Relaxed structures from a DFT study of the Σ13 (510)[001] symmetric tilt grain boundary in fluorite CoSi2

They can include metastable forms and reference structures, such as a clean host or a free molecule. Learned potentials proposed many of the starting structures, and made any amorphous part.

The cleaved cell (46 Co and 92 Si atoms, net moment 4 μB), relaxed in r2SCAN:
138
Lattice="5.3155 0 0 0 13.552 0 0 0 37.3647" pbc="T T F"
Co 0.001 2.345 6.688
Si 1.229 9.31 6.743
Si 4.088 9.31 6.743
Co 2.659 5.028 7.173
Si 1.443 0.882 7.64
Si 3.874 0.882 7.64
Co 0.001 7.709 7.6
Co 2.659 10.368 8.002
Si 1.341 3.465 8.145
Si 3.976 3.465 8.145
Co 0.001 12.822 8.478
Si 1.3 6.107 8.628
Si 4.017 6.107 8.628
Si 1.35 8.73 9.159
Si 3.968 8.73 9.159
Co 2.659 1.914 9.324
Si 1.311 11.292 9.639
Si 4.006 11.292 9.639
Co 0.001 4.535 9.722
Si 1.284 0.273 10.117
Si 4.033 0.273 10.117
Co 2.659 7.171 10.196
Co 0.001 9.736 10.721
Si 1.329 3.019 10.775
Si 3.989 3.019 10.775
Si 1.318 5.621 11.248
Si 3.999 5.621 11.248
Co 2.659 12.319 11.189
Co 0.001 1.36 11.692
Si 1.323 8.183 11.783
Si 3.995 8.183 11.783
Co 2.659 4.089 12.343
Si 1.357 10.749 12.279
Si 3.96 10.749 12.279
Si 1.306 13.328 12.741
Si 4.012 13.328 12.741
Co 0.001 6.645 12.867
Si 1.304 2.463 13.271
Si 4.014 2.463 13.271
Co 2.659 9.179 13.366
Co 0.001 11.739 13.849
Si 1.359 5.133 13.881
Si 3.959 5.133 13.881
Co 2.659 0.876 14.247
Si 1.331 7.654 14.447
Si 3.986 7.654 14.447
Co 0.001 3.561 14.897
Si 1.284 10.155 14.951
Si 4.033 10.155 14.951
Si 1.324 12.878 15.277
Si 3.993 12.878 15.277
Si 1.4 1.912 15.78
Si 3.917 1.912 15.78
Co 2.659 6.276 15.814
Co 0.001 8.443 16.216
Si 1.42 4.521 16.348
Si 3.898 4.521 16.348
Co 2.659 11.282 16.389
Co 0.001 0.516 16.867
Co 0.001 2.97 17.403
Co 2.659 2.883 17.586
Si 1.329 9.758 17.608
Si 3.988 9.758 17.608
Si 1.303 7.083 17.725
Si 4.015 7.083 17.725
Si 1.328 12.465 17.703
Si 3.989 12.465 17.703
Si 1.237 1.401 18.807
Si 4.081 1.401 18.807
Si 1.232 4.304 18.805
Si 4.085 4.304 18.805
Co 0.001 11.099 18.919
Co 2.659 8.471 19.05
Co 0.001 6.014 19.507
Si 1.295 12.601 20.049
Si 4.022 12.601 20.049
Co 2.659 3.15 20.109
Si 1.373 9.984 20.343
Si 3.944 9.984 20.343
Co 0.001 0.781 20.726
Si 1.33 7.466 20.716
Si 3.988 7.466 20.716
Si 1.324 4.856 21.247
Si 3.994 4.856 21.247
Co 2.659 11.608 21.448
Si 1.337 2.287 21.839
Si 3.981 2.287 21.839
Co 0.001 8.974 21.879
Co 2.659 6.388 22.261
Si 1.312 13.233 22.45
Si 4.005 13.233 22.45
Co 0.001 3.867 22.836
Si 1.318 10.539 22.966
Si 4 10.539 22.966
Co 2.659 1.248 23.392
Si 1.346 7.937 23.402
Si 3.972 7.937 23.402
Si 1.349 5.393 23.889
Si 3.968 5.393 23.889
Co 0.001 12.169 23.979
Si 1.319 2.802 24.405
Si 3.998 2.802 24.405
Co 2.659 9.476 24.524
Si 1.319 0.224 24.968
Si 3.998 0.224 24.968
Co 0.001 6.925 25.013
Co 2.659 4.328 25.515
Si 1.335 11.101 25.503
Si 3.982 11.101 25.503
Co 0.001 1.818 26.058
Si 1.339 8.494 26.108
Si 3.979 8.494 26.108
Si 1.433 6.006 26.518
Si 3.884 6.006 26.518
Co 2.659 12.76 26.506
Co 0.001 10.057 27.112
Si 1.463 3.184 27.153
Si 3.855 3.184 27.153
Si 1.382 0.75 27.631
Si 3.935 0.75 27.631
Co 0.001 4.747 27.629
Co 2.659 7.456 27.858
Si 1.429 11.618 28.02
Si 3.889 11.618 28.02
Si 1.377 9.072 28.705
Si 3.941 9.072 28.705
Co 0.001 13.078 28.858
Co 2.659 2.288 29.019
Si 1.177 6.241 29.062
Si 4.141 6.241 29.062
Si 1.178 3.943 29.579
Si 4.139 3.943 29.579
Co 0.001 10.637 29.635
Co 2.659 10.703 29.705
Si 1.184 1.039 30.235
Si 4.133 1.039 30.235
Si 1.319 12.268 30.677
Si 3.998 12.268 30.677
